Relaxed structures from a DFT study of Sn on Mo's site beside a vacancy of S in free-standing monolayer 2H-MoS2

They can include metastable forms and reference structures, such as a clean host or a free molecule. Learned potentials proposed many of the starting structures, and made any amorphous part.

A slab (Mo35S71Sn, charge +2), relaxed in r2SCAN+rVV10:
107
Lattice="19.0338 0 0 -9.5169 16.4837 0 0 0 19" pbc="T T F"
S 15.859 1.828 7.679
S -1.611 4.661 7.716
S 4.652 15.529 7.731
S 9.501 1.84 7.82
S 12.668 1.844 7.766
S -0.005 1.886 7.785
S 1.626 4.556 7.798
S 7.93 4.584 7.838
S 11.094 4.591 7.807
S 14.264 4.597 7.773
S -3.183 7.349 7.803
S 0.01 7.333 7.806
S 3.185 7.314 7.831
S 6.353 7.324 7.835
S 9.518 7.333 7.832
S 12.682 7.341 7.816
S -4.768 10.088 7.844
S -1.597 10.08 7.823
S 1.579 10.064 7.815
S 4.755 10.052 7.825
S 7.947 10.074 7.835
S 11.106 10.085 7.844
S -0.025 12.818 7.822
S 3.136 12.793 7.795
S 6.301 12.757 7.785
S 7.788 15.47 7.751
S -1.614 15.574 7.843
S 1.542 15.563 7.794
S 3.191 1.816 7.913
S 6.341 1.839 7.865
S 4.773 4.569 7.86
S -6.343 12.848 7.915
S -3.189 12.834 7.861
S 9.548 12.858 7.863
S -4.796 15.592 7.926
S -8.094 15.644 8.195
Mo -1.556 2.845 9.172
Mo 6.27 16.43 9.22
Mo 12.661 0.008 9.326
Mo 14.292 2.742 9.295
Mo 0.013 5.468 9.336
Mo 15.858 5.496 9.341
Mo 4.726 13.726 9.332
Mo 7.862 13.701 9.318
Mo 6.359 0.014 9.433
Mo 9.512 0.006 9.376
Mo 1.614 2.801 9.406
Mo 4.785 2.763 9.447
Mo 7.941 2.758 9.401
Mo 11.109 2.753 9.355
Mo 3.172 5.493 9.402
Mo 6.356 5.506 9.404
Mo 9.524 5.499 9.384
Mo 12.692 5.497 9.357
Mo -1.589 8.237 9.366
Mo 1.59 8.236 9.374
Mo 4.762 8.233 9.39
Mo 7.933 8.245 9.393
Mo 11.106 8.245 9.391
Mo 14.273 8.238 9.379
Mo -3.17 10.988 9.4
Mo -0.003 10.983 9.377
Mo 3.162 10.98 9.372
Mo 6.34 10.973 9.382
Mo 9.522 10.999 9.404
Mo 12.684 10.976 9.423
Mo -1.588 13.738 9.401
Mo 1.574 13.734 9.362
Mo 3.212 0.038 9.544
Mo -7.878 13.719 9.52
Mo -4.743 13.741 9.461
Sn 0.271 0.497 10.278
S 15.975 1.815 10.756
S 9.545 1.838 10.935
S 12.723 1.837 10.882
S -1.563 4.53 10.856
S 14.287 4.547 10.885
S 11.121 4.574 10.924
S -3.168 7.307 10.919
S -0.004 7.298 10.91
S 3.167 7.33 10.948
S 9.523 7.323 10.947
S 12.696 7.31 10.936
S -1.577 10.055 10.939
S 1.582 10.064 10.934
S 4.747 10.07 10.939
S 0.011 12.815 10.937
S 3.162 12.823 10.915
S 6.303 12.826 10.909
S 1.591 15.573 10.913
S 4.735 15.582 10.859
S 7.814 15.57 10.9
S 6.385 1.85 10.989
S 3.182 1.918 11.033
S 1.555 4.59 10.958
S 4.775 4.612 10.974
S 7.951 4.591 10.955
S 6.352 7.336 10.958
S -4.746 10.047 10.956
S 7.928 10.074 10.951
S 11.094 10.058 10.968
S -6.287 12.758 11.022
S -3.138 12.803 10.98
S 9.461 12.837 10.955
S -4.682 15.578 11.032
S -1.555 15.571 10.962
S -7.679 15.394 11.321

A slab (Mo35S71Sn, charge +2), relaxed in r2SCAN+rVV10:
107
Lattice="19.0338 0 0 -9.5169 16.4837 0 0 0 19" pbc="T T F"
S 0 2.094 7.704
S 3.192 1.806 7.936
S 15.84 1.807 7.941
S -1.642 4.666 7.871
S 1.64 4.671 7.869
S 6.354 1.839 8.003
S 9.516 1.84 8.017
S 12.679 1.839 8.005
S 4.781 4.581 7.989
S 7.937 4.587 8.02
S 11.096 4.587 8.021
S 14.251 4.58 7.991
S -3.194 7.349 7.992
S 6.357 7.336 8.024
S 9.516 7.332 8.039
S 12.674 7.335 8.025
S -0.001 7.377 7.954
S 3.192 7.351 7.992
S -4.768 10.077 8.035
S -1.595 10.093 8.007
S 1.592 10.093 8.007
S 4.766 10.077 8.035
S -3.172 12.82 8.033
S -0.001 12.828 8.018
S 3.17 12.821 8.034
S -4.725 15.544 8.023
S 4.725 15.546 8.026
S -1.58 15.571 8.019
S 1.579 15.571 8.019
S 7.938 10.079 8.06
S 11.093 10.079 8.061
S -6.349 12.812 8.078
S 6.346 12.812 8.08
S 9.516 12.84 8.118
S -7.953 15.581 8.17
S 7.952 15.58 8.172
Mo -1.548 2.845 9.342
Mo 1.545 2.849 9.334
Mo 4.743 2.75 9.538
Mo 14.288 2.75 9.541
Mo -3.172 5.496 9.529
Mo -0.001 5.497 9.454
Mo 3.171 5.497 9.528
Mo -1.589 8.245 9.542
Mo 1.587 8.245 9.541
Mo 6.355 0.014 9.573
Mo 9.516 0.011 9.576
Mo 12.677 0.014 9.575
Mo 7.928 2.753 9.574
Mo 11.104 2.753 9.575
Mo 6.341 5.498 9.571
Mo 9.516 5.496 9.586
Mo 12.69 5.498 9.572
Mo 4.758 8.236 9.578
Mo 7.93 8.237 9.602
Mo 11.102 8.237 9.602
Mo 14.273 8.235 9.578
Mo -3.17 10.987 9.585
Mo -0.001 10.99 9.568
Mo 3.168 10.988 9.585
Mo 6.336 10.971 9.616
Mo 9.515 10.983 9.639
Mo 12.695 10.971 9.616
Mo -4.74 13.734 9.608
Mo -1.581 13.739 9.581
Mo 1.579 13.739 9.582
Mo 4.738 13.734 9.61
Mo -6.281 16.467 9.572
Mo 6.281 16.469 9.576
Mo -7.901 13.702 9.675
Mo 7.897 13.703 9.676
Sn -0.004 0.279 10.021
S 3.034 1.884 11.024
S 15.995 1.886 11.03
S -1.529 4.539 11.016
S 1.528 4.538 11.013
S 9.515 1.841 11.134
S 6.321 1.851 11.121
S 12.709 1.851 11.124
S 4.736 4.57 11.102
S 7.922 4.579 11.135
S 11.109 4.579 11.136
S 14.295 4.571 11.104
S -3.155 7.306 11.108
S -0.001 7.29 11.067
S 3.152 7.306 11.107
S 6.333 7.313 11.145
S 12.698 7.313 11.145
S -1.578 10.056 11.123
S 1.576 10.056 11.123
S -0.001 12.816 11.136
S -4.711 15.587 11.148
S -1.579 15.579 11.134
S 1.577 15.579 11.135
S 9.516 7.313 11.157
S 4.735 10.05 11.153
S 7.919 10.05 11.179
S -4.737 10.05 11.152
S 11.112 10.05 11.178
S -6.291 12.779 11.188
S -3.147 12.814 11.151
S 3.145 12.813 11.152
S 6.289 12.778 11.189
S 9.517 12.796 11.219
S 4.709 15.587 11.151
S -7.76 15.504 11.292
S 7.757 15.5 11.296

A slab (Mo35S71Sn, charge +2, net moment 2 μB), relaxed in r2SCAN+rVV10:
107
Lattice="19.0338 0 0 -9.5169 16.4837 0 0 0 19" pbc="T T F"
S 0.032 2.006 7.688
S 12.679 1.836 7.834
S 15.863 1.813 7.756
S 1.642 4.624 7.792
S 14.266 4.589 7.832
S -1.616 4.655 7.757
S 0.005 7.358 7.836
S 4.691 15.531 7.831
S 3.2 1.806 7.894
S 6.346 1.84 7.896
S 9.511 1.84 7.87
S 4.779 4.582 7.883
S 7.937 4.586 7.885
S 11.099 4.589 7.867
S -3.188 7.349 7.853
S 3.19 7.337 7.869
S 6.357 7.33 7.89
S 9.521 7.334 7.893
S 12.681 7.339 7.876
S -4.775 10.09 7.9
S -1.601 10.088 7.872
S 1.582 10.078 7.867
S 4.759 10.063 7.887
S 7.941 10.074 7.909
S 11.098 10.086 7.919
S -3.195 12.832 7.91
S -0.018 12.821 7.875
S 3.152 12.802 7.868
S 6.323 12.773 7.882
S 7.874 15.502 7.923
S -4.781 15.57 7.94
S -1.6 15.571 7.886
S 1.56 15.563 7.858
S 9.544 12.846 7.967
S -6.368 12.852 7.965
S -8.099 15.664 8.191
Mo -1.532 2.821 9.216
Mo 1.585 2.832 9.335
Mo 6.294 16.438 9.337
Mo 9.515 0.006 9.428
Mo 12.671 0.007 9.4
Mo 14.298 2.738 9.364
Mo 7.941 2.756 9.442
Mo 11.112 2.751 9.415
Mo -3.169 5.492 9.389
Mo 0.011 5.488 9.352
Mo 3.179 5.503 9.423
Mo 6.353 5.501 9.446
Mo 9.524 5.496 9.44
Mo 12.698 5.493 9.417
Mo -1.588 8.241 9.41
Mo 1.587 8.242 9.415
Mo 4.76 8.236 9.443
Mo 14.273 8.238 9.435
Mo -0.006 10.986 9.428
Mo 3.162 10.982 9.434
Mo -1.587 13.74 9.447
Mo 1.575 13.734 9.424
Mo 4.732 13.721 9.424
Mo 3.235 0.02 9.542
Mo 6.355 0.011 9.461
Mo 4.764 2.763 9.456
Mo 7.934 8.239 9.457
Mo 11.108 8.238 9.456
Mo -3.175 10.988 9.451
Mo 6.333 10.968 9.459
Mo 9.512 10.984 9.489
Mo 12.688 10.987 9.484
Mo -4.756 13.744 9.501
Mo 7.868 13.689 9.461
Mo -7.907 13.707 9.585
Sn 0.155 0.409 10.15
S 15.98 1.838 10.833
S -1.539 4.522 10.887
S 1.545 4.572 10.946
S 14.297 4.551 10.944
S -0.004 7.297 10.948
S 4.732 15.581 10.949
S 9.538 1.838 10.986
S 12.722 1.839 10.95
S 3.127 1.903 10.997
S 6.361 1.851 11.01
S 4.76 4.6 10.998
S 7.944 4.583 11.002
S 11.122 4.572 10.981
S -3.16 7.304 10.966
S 3.16 7.324 10.986
S 6.344 7.324 11.009
S 9.524 7.314 11.01
S 12.702 7.306 10.996
S -4.744 10.05 11.013
S -1.58 10.055 10.987
S 1.575 10.062 10.985
S 4.736 10.059 11.005
S 7.917 10.055 11.028
S 11.104 10.051 11.034
S -3.147 12.81 11.023
S 0.003 12.816 10.991
S 3.151 12.817 10.988
S 6.284 12.793 11.017
S -1.564 15.574 11.002
S 1.586 15.574 10.974
S -6.295 12.775 11.083
S 9.486 12.804 11.061
S 7.797 15.514 11.055
S -4.686 15.583 11.061
S -7.711 15.471 11.312

A slab (Mo35S71Sn, charge +2), relaxed in r2SCAN+rVV10:
107
Lattice="19.0338 0 0 -9.5169 16.4837 0 0 0 19" pbc="T T F"
S -7.652 15.468 7.809
S 7.651 15.469 7.811
S 3.213 1.865 7.998
S 6.374 1.858 8.037
S 12.66 1.858 8.038
S 15.821 1.866 8.001
S -1.627 4.655 7.982
S 1.628 4.658 7.98
S 7.92 10.044 8.047
S 11.114 10.044 8.047
S 9.517 12.749 7.985
S -6.294 12.755 8.006
S -3.142 12.799 8.046
S 3.142 12.799 8.046
S 6.293 12.755 8.006
S -4.642 15.539 7.99
S 4.642 15.539 7.992
S -1.559 15.568 8.048
S 1.559 15.568 8.049
S 9.517 1.844 8.059
S 4.783 4.603 8.057
S 7.938 4.595 8.07
S 11.097 4.595 8.071
S 14.251 4.601 8.059
S -3.183 7.341 8.065
S 0 7.344 8.055
S 3.183 7.343 8.064
S 6.349 7.33 8.067
S 9.517 7.322 8.069
S 12.685 7.33 8.067
S -4.744 10.054 8.058
S -1.583 10.07 8.06
S 1.582 10.07 8.06
S 4.744 10.054 8.057
S 0 12.81 8.055
S 0.001 1.866 8.188
Sn 9.517 16.077 9.272
Mo -1.627 2.908 9.51
Mo 1.627 2.909 9.506
Mo 7.902 13.659 9.519
Mo 11.132 13.658 9.519
Mo -6.215 16.474 9.501
Mo 6.216 16.475 9.503
Mo 6.371 0.011 9.591
Mo 9.517 0.01 9.615
Mo 12.663 0.011 9.592
Mo 4.781 2.762 9.591
Mo 7.938 2.757 9.619
Mo 11.096 2.757 9.62
Mo 14.252 2.761 9.594
Mo -3.173 5.508 9.62
Mo 0 5.481 9.585
Mo 3.174 5.509 9.619
Mo 6.35 5.509 9.627
Mo 9.517 5.502 9.632
Mo 12.684 5.509 9.628
Mo -1.591 8.244 9.619
Mo 1.591 8.244 9.619
Mo 4.762 8.241 9.627
Mo 7.932 8.239 9.624
Mo 11.103 8.239 9.625
Mo 14.272 8.24 9.628
Mo -6.331 10.972 9.604
Mo -3.166 10.982 9.617
Mo 0 10.984 9.62
Mo 3.166 10.982 9.617
Mo 6.33 10.972 9.603
Mo 9.517 10.966 9.586
Mo -4.736 13.727 9.58
Mo -1.576 13.734 9.611
Mo 1.576 13.734 9.611
Mo 4.735 13.727 9.581
S -7.836 15.624 11.043
S 7.835 15.621 11.043
S 3.098 1.852 11.073
S 15.936 1.853 11.077
S -6.346 12.821 11.133
S 6.346 12.821 11.133
S 9.517 12.825 11.099
S -4.725 15.573 11.129
S 4.725 15.573 11.13
S 6.344 1.838 11.163
S 9.516 1.836 11.18
S 12.688 1.837 11.165
S -1.566 4.584 11.171
S 1.568 4.583 11.168
S 4.764 4.575 11.166
S 7.932 4.584 11.186
S 11.101 4.584 11.186
S 14.27 4.576 11.168
S -3.173 7.33 11.183
S 0 7.309 11.159
S 3.174 7.33 11.182
S 6.349 7.334 11.19
S 9.517 7.331 11.189
S 12.685 7.334 11.191
S -4.757 10.076 11.179
S -1.585 10.071 11.18
S 1.585 10.071 11.18
S 4.757 10.076 11.179
S 7.932 10.079 11.165
S 11.101 10.079 11.166
S -3.17 12.822 11.162
S 0 12.82 11.176
S 3.169 12.822 11.163
S -1.583 15.573 11.166
S 1.582 15.573 11.166

A slab (Mo35S71Sn, charge +2, net moment 4 μB), relaxed in r2SCAN+rVV10:
107
Lattice="19.0338 0 0 -9.5169 16.4837 0 0 0 19" pbc="T T F"
S -7.693 15.451 7.831
S 7.691 15.451 7.832
S 9.516 1.844 8.042
S 3.217 1.865 7.975
S 6.373 1.852 8.027
S 12.66 1.852 8.027
S 15.815 1.865 7.975
S -1.623 4.65 7.967
S 1.621 4.65 7.967
S 4.779 4.606 8.034
S 7.938 4.591 8.05
S 11.094 4.591 8.05
S 14.253 4.606 8.034
S -3.184 7.341 8.042
S -0.001 7.348 8.038
S 3.182 7.341 8.042
S 6.347 7.327 8.046
S 9.516 7.323 8.049
S 12.685 7.327 8.046
S 7.923 10.048 8.028
S 11.11 10.048 8.028
S -4.744 10.053 8.039
S -1.582 10.071 8.042
S 1.58 10.071 8.042
S 4.743 10.053 8.039
S -6.275 12.747 7.983
S 6.274 12.747 7.983
S -3.141 12.801 8.03
S -0.001 12.813 8.039
S 3.14 12.801 8.03
S 9.516 12.786 7.984
S -4.653 15.548 7.978
S 4.651 15.548 7.978
S -1.559 15.568 8.032
S 1.558 15.568 8.032
S -0.001 1.952 8.053
Sn 9.516 16.284 9.255
Mo 3.295 -0.001 9.497
Mo 15.738 -0.001 9.497
Mo -1.638 2.886 9.508
Mo 1.637 2.886 9.508
Mo -7.851 13.655 9.509
Mo 7.85 13.655 9.509
Mo 6.373 0.006 9.578
Mo 9.516 0.009 9.6
Mo 12.659 0.006 9.579
Mo 4.775 2.765 9.574
Mo 7.938 2.756 9.602
Mo 11.094 2.756 9.602
Mo 14.257 2.765 9.574
Mo -3.179 5.509 9.594
Mo -0.001 5.489 9.565
Mo 3.178 5.509 9.594
Mo 6.35 5.504 9.606
Mo 9.516 5.501 9.611
Mo 12.682 5.504 9.606
Mo -1.59 8.245 9.6
Mo 1.589 8.245 9.6
Mo 4.761 8.24 9.607
Mo 7.929 8.24 9.603
Mo 11.104 8.24 9.603
Mo 14.271 8.24 9.607
Mo -6.333 10.972 9.585
Mo -3.165 10.981 9.599
Mo -0.001 10.987 9.603
Mo 3.164 10.981 9.599
Mo 6.332 10.972 9.585
Mo 9.516 10.978 9.568
Mo -4.736 13.728 9.564
Mo -1.577 13.736 9.595
Mo 1.575 13.736 9.595
Mo 4.735 13.728 9.564
S -7.87 15.596 11.019
S 7.869 15.596 11.019
S 3.127 1.834 11.063
S 6.343 1.839 11.145
S 12.689 1.839 11.145
S 15.905 1.834 11.064
S -1.567 4.579 11.144
S 1.566 4.579 11.143
S 4.761 4.581 11.149
S 14.271 4.581 11.15
S -0.001 7.316 11.143
S 7.936 10.08 11.146
S 11.096 10.08 11.146
S -6.325 12.813 11.127
S -3.169 12.822 11.145
S 3.167 12.822 11.145
S 6.324 12.813 11.127
S 9.516 12.846 11.069
S -4.73 15.57 11.118
S 4.728 15.57 11.118
S 9.516 1.838 11.164
S 7.932 4.583 11.166
S 11.1 4.583 11.167
S -3.174 7.329 11.161
S 3.173 7.329 11.16
S 6.348 7.33 11.168
S 9.516 7.332 11.166
S 12.685 7.33 11.169
S -4.756 10.072 11.158
S -1.585 10.071 11.162
S 1.583 10.071 11.162
S 4.755 10.072 11.158
S -0.001 12.821 11.159
S -1.58 15.572 11.153
S 1.579 15.572 11.153

A slab (Mo35S71Sn, net moment 2 μB), relaxed in r2SCAN+rVV10:
107
Lattice="19.0338 0 0 -9.5169 16.4837 0 0 0 19" pbc="T T F"
S -0.008 2.074 7.743
S 3.197 1.828 8.042
S 15.835 1.824 8.034
S -1.622 4.646 7.981
S 1.621 4.631 7.986
S 6.35 1.838 8.106
S 9.515 1.838 8.12
S 12.68 1.838 8.103
S 4.773 4.586 8.091
S 7.934 4.582 8.122
S 11.097 4.582 8.121
S 14.26 4.587 8.088
S -3.184 7.344 8.089
S 3.184 7.341 8.09
S 6.35 7.33 8.12
S 9.516 7.327 8.131
S 12.682 7.33 8.119
S 0.001 7.37 8.056
S -4.756 10.07 8.119
S -1.588 10.089 8.1
S 1.589 10.089 8.1
S 4.757 10.07 8.119
S 7.933 10.071 8.136
S 11.101 10.07 8.135
S -6.322 12.796 8.124
S -3.165 12.821 8.118
S -0.001 12.828 8.111
S 3.164 12.82 8.118
S 6.326 12.799 8.123
S -7.904 15.523 8.118
S 7.906 15.538 8.123
S -4.732 15.557 8.1
S -1.581 15.571 8.114
S 1.576 15.571 8.113
S 4.724 15.552 8.095
S 9.516 12.821 8.158
Mo -1.547 2.826 9.462
Mo 1.548 2.814 9.479
Mo 3.211 0.013 9.63
Mo 15.812 0.002 9.626
Mo 4.744 2.757 9.64
Mo 14.29 2.757 9.634
Mo -3.164 5.497 9.626
Mo 0.001 5.498 9.562
Mo 3.161 5.495 9.628
Mo -1.585 8.245 9.639
Mo 1.585 8.245 9.639
Mo 6.347 0.004 9.665
Mo 9.515 0.005 9.673
Mo 12.683 0.004 9.662
Sn 0.021 0.312 9.729
Mo 11.106 2.75 9.673
Mo 7.926 2.75 9.674
Mo 6.339 5.496 9.669
Mo 9.516 5.494 9.682
Mo 12.694 5.495 9.667
Mo -4.753 8.237 9.669
Mo 4.752 8.237 9.669
Mo 7.927 8.238 9.687
Mo 11.105 8.237 9.687
Mo -6.33 10.974 9.686
Mo -3.166 10.988 9.671
Mo 0 10.992 9.661
Mo 3.166 10.988 9.671
Mo 6.33 10.978 9.686
Mo 9.518 10.981 9.698
Mo -7.884 13.689 9.698
Mo -4.746 13.734 9.677
Mo -1.582 13.739 9.672
Mo 1.58 13.739 9.671
Mo 4.746 13.735 9.675
Mo 7.888 13.69 9.697
S 3.057 1.871 11.134
S 15.982 1.867 11.119
S -1.527 4.532 11.122
S 1.526 4.532 11.127
S 6.317 1.84 11.217
S 9.516 1.836 11.23
S 12.717 1.841 11.213
S 4.731 4.576 11.202
S 7.921 4.578 11.232
S 11.112 4.577 11.231
S 14.303 4.573 11.2
S -3.151 7.307 11.202
S 0 7.297 11.168
S 3.15 7.307 11.203
S 6.332 7.319 11.233
S 9.516 7.32 11.242
S 12.701 7.318 11.232
S -4.739 10.058 11.234
S -1.578 10.061 11.214
S 1.578 10.061 11.214
S 4.74 10.059 11.234
S 7.922 10.065 11.247
S 11.112 10.063 11.248
S -3.16 12.819 11.23
S 0 12.818 11.226
S 3.16 12.82 11.229
S 9.516 12.82 11.245
S 7.862 15.545 11.248
S -4.755 15.589 11.218
S -1.588 15.574 11.227
S 1.585 15.574 11.226
S 4.748 15.587 11.218
S -6.305 12.793 11.25
S 6.307 12.798 11.25
S -7.86 15.525 11.257

A slab (Mo35S71Sn), relaxed in r2SCAN+rVV10:
107
Lattice="19.0338 0 0 -9.5169 16.4837 0 0 0 19" pbc="T T F"
S 0.06 2.049 7.705
S 15.868 1.81 7.836
S -1.599 4.644 7.842
S 12.688 1.83 7.931
S 1.652 4.633 7.875
S 14.276 4.581 7.925
S -3.18 7.343 7.944
S 0.006 7.363 7.926
S 7.839 15.435 7.942
S 4.693 15.525 7.918
S 3.224 1.839 7.963
S 6.356 1.843 7.99
S 9.519 1.837 7.972
S 4.785 4.593 7.978
S 7.943 4.584 7.985
S 11.107 4.583 7.966
S 3.186 7.342 7.962
S 6.356 7.33 7.988
S 9.524 7.329 7.989
S 12.688 7.333 7.969
S -4.769 10.085 7.985
S -1.601 10.09 7.963
S 1.575 10.081 7.962
S 4.743 10.054 7.978
S 7.933 10.067 7.995
S 11.098 10.081 8.003
S 6.289 12.745 7.958
S -6.358 12.845 8.032
S -3.193 12.837 7.996
S -0.022 12.824 7.97
S 3.138 12.799 7.958
S 9.539 12.834 8.037
S -4.782 15.585 8.013
S -1.599 15.574 7.98
S 1.562 15.562 7.956
S -8.061 15.625 8.152
Mo -1.517 2.798 9.289
Mo 1.608 2.84 9.411
Mo 0.018 5.494 9.437
Mo 6.322 16.443 9.4
Mo 6.35 0.01 9.548
Mo 9.517 0.003 9.526
Mo 12.68 -0.001 9.493
Mo 11.125 2.746 9.513
Mo 14.312 2.734 9.452
Mo 4.773 2.776 9.541
Mo 7.946 2.754 9.54
Mo -3.154 5.486 9.474
Mo 3.179 5.516 9.515
Mo 6.358 5.504 9.542
Mo 9.532 5.494 9.537
Mo 12.708 5.488 9.51
Mo -4.753 8.236 9.523
Mo -1.587 8.243 9.5
Mo 1.584 8.246 9.509
Mo 4.753 8.237 9.538
Mo 7.936 8.239 9.549
Mo 11.113 8.237 9.544
Mo -3.176 10.992 9.537
Mo -0.012 10.99 9.522
Mo 3.153 10.981 9.528
Mo 6.317 10.955 9.544
Mo -1.591 13.743 9.538
Mo 1.571 13.733 9.52
Mo 4.722 13.709 9.507
Mo 7.843 13.68 9.515
Mo 3.209 0.061 9.585
Mo -6.34 10.987 9.559
Mo 9.506 10.983 9.564
Mo -7.912 13.706 9.63
Mo -4.761 13.752 9.573
Sn 0.18 0.425 9.916
S 16.008 1.826 10.923
S 12.742 1.832 11.043
S -1.524 4.505 10.964
S 14.316 4.544 11.033
S 1.55 4.576 11.03
S -0.005 7.297 11.036
S 7.856 15.499 11.043
S 4.765 15.581 11.024
S 6.356 1.849 11.099
S 9.544 1.835 11.082
S 3.125 1.915 11.073
S 4.76 4.605 11.091
S 7.948 4.583 11.097
S 11.134 4.57 11.076
S -3.153 7.296 11.055
S 3.155 7.327 11.083
S 6.344 7.328 11.101
S 9.53 7.318 11.1
S 12.71 7.306 11.083
S -4.746 10.054 11.096
S -1.587 10.059 11.077
S 1.568 10.064 11.078
S 4.728 10.057 11.098
S 7.915 10.061 11.111
S 11.105 10.061 11.11
S -6.308 12.789 11.143
S -3.162 12.82 11.103
S -0.005 12.819 11.084
S 3.148 12.818 11.08
S 6.278 12.784 11.091
S 9.486 12.815 11.117
S -4.732 15.601 11.125
S -1.575 15.576 11.094
S 1.594 15.572 11.069
S -7.787 15.496 11.295

A slab (Mo35S71Sn, net moment 4 μB), relaxed in r2SCAN+rVV10:
107
Lattice="19.0338 0 0 -9.5169 16.4837 0 0 0 19" pbc="T T F"
S -0.001 2.037 7.73
S 3.24 1.788 7.936
S 15.792 1.788 7.937
S -1.609 4.666 7.899
S 1.608 4.667 7.899
S 6.366 1.83 8.006
S 9.517 1.834 8.017
S 12.667 1.83 8.007
S 4.777 4.591 7.989
S 7.938 4.587 8.02
S 11.095 4.587 8.021
S 14.256 4.591 7.989
S 6.355 7.342 8.031
S 9.516 7.342 8.044
S 12.678 7.342 8.031
S -3.187 7.353 8.001
S -0.001 7.37 7.978
S 3.186 7.353 8
S -4.764 10.08 8.043
S -1.589 10.087 8.02
S 1.588 10.087 8.02
S 4.763 10.08 8.043
S -3.166 12.814 8.04
S 0 12.819 8.027
S 3.165 12.814 8.04
S -4.726 15.539 8.024
S 4.725 15.539 8.025
S -1.576 15.561 8.021
S 1.575 15.561 8.021
S 7.939 10.091 8.068
S 11.094 10.091 8.068
S -6.335 12.813 8.064
S 6.334 12.813 8.064
S 9.516 12.859 8.125
S -7.954 15.572 8.153
S 7.955 15.573 8.155
Mo 1.626 2.788 9.356
Mo 17.406 2.788 9.358
Mo 4.761 2.75 9.538
Mo 14.271 2.75 9.538
Mo -3.174 5.502 9.527
Mo -0.001 5.509 9.487
Mo 3.173 5.502 9.527
Mo 6.363 -0.001 9.575
Mo 9.516 0.003 9.577
Mo 12.669 -0.001 9.575
Mo 7.934 2.751 9.573
Mo 11.099 2.751 9.573
Mo 6.345 5.498 9.569
Mo 9.516 5.499 9.585
Mo 12.688 5.498 9.57
Mo -4.757 8.24 9.584
Mo -1.586 8.245 9.558
Mo 1.585 8.245 9.558
Mo 4.756 8.24 9.584
Mo 7.929 8.246 9.605
Mo 11.104 8.246 9.605
Mo -6.333 10.983 9.62
Mo -3.165 10.984 9.594
Mo 0 10.988 9.581
Mo 3.164 10.984 9.593
Mo 6.332 10.983 9.62
Mo 9.516 10.995 9.641
Mo -4.737 13.728 9.608
Mo -1.578 13.735 9.587
Mo 1.577 13.735 9.587
Mo 4.737 13.728 9.608
Mo -6.267 16.476 9.582
Mo 6.265 16.476 9.583
Mo -7.864 13.706 9.666
Mo 7.863 13.706 9.667
Sn -0.001 0.414 9.952
S 3.107 1.856 11.049
S -1.55 4.512 11.017
S 1.55 4.512 11.016
S 6.334 1.845 11.118
S 9.516 1.838 11.132
S 12.699 1.844 11.118
S 15.925 1.856 11.051
S 4.738 4.575 11.098
S 7.924 4.579 11.132
S 11.108 4.579 11.132
S 14.294 4.575 11.099
S -3.156 7.303 11.114
S 0 7.298 11.093
S 3.156 7.303 11.114
S 6.334 7.314 11.143
S 12.699 7.314 11.143
S -1.577 10.056 11.137
S 1.576 10.056 11.136
S 0 12.815 11.144
S -1.576 15.573 11.138
S 1.574 15.573 11.138
S 9.516 7.319 11.154
S -4.738 10.053 11.157
S 4.737 10.053 11.156
S 7.921 10.063 11.179
S 11.111 10.063 11.179
S -6.284 12.79 11.199
S -3.147 12.812 11.154
S 3.146 12.812 11.154
S 6.283 12.79 11.199
S 9.516 12.836 11.197
S -4.709 15.575 11.152
S 4.708 15.575 11.152
S -7.798 15.527 11.268
S 7.796 15.526 11.27
